Relaxed crystal structures

FeSb (Pnma), no spin, relaxed in r2SCAN:
{"group": "Pnma", "cell": {"a": 5.403, "b": 3.797, "c": 6.466}, "sites": [["Fe", "4c", 0.0013, 0.25, 0.2221], ["Sb", "4c", 0.2166, 0.25, 0.5859]]}

MnHg (Pnma), relaxed in r2SCAN:
{"group": "Pnma", "cell": {"a": 5.384, "b": 4.804, "c": 5.704}, "sites": [["Mn", "4c", 0.093, 0.25, 0.1172], ["Hg", "4c", 0.1111, 0.25, 0.6163]]}

MnHg (Pnma), relaxed in PBE:
{"group": "Pnma", "cell": {"a": 5.36, "b": 4.769, "c": 5.69}, "sites": [["Mn", "4c", 0.0838, 0.25, 0.116], ["Hg", "4c", 0.113, 0.25, 0.6173]]}

ThMn (P21/m), relaxed in r2SCAN:
{"group": "P2_1/m", "cell": {"a": 6.116, "b": 4.727, "c": 6.847, "beta": 97.19}, "sites": [["Th", "2e", 0.1213, 0.25, 0.3343], ["Th", "2e", 0.3534, 0.25, 0.8288], ["Mn", "2e", 0.6259, 0.25, 0.4781], ["Mn", "2e", 0.8727, 0.25, 0.941]]}
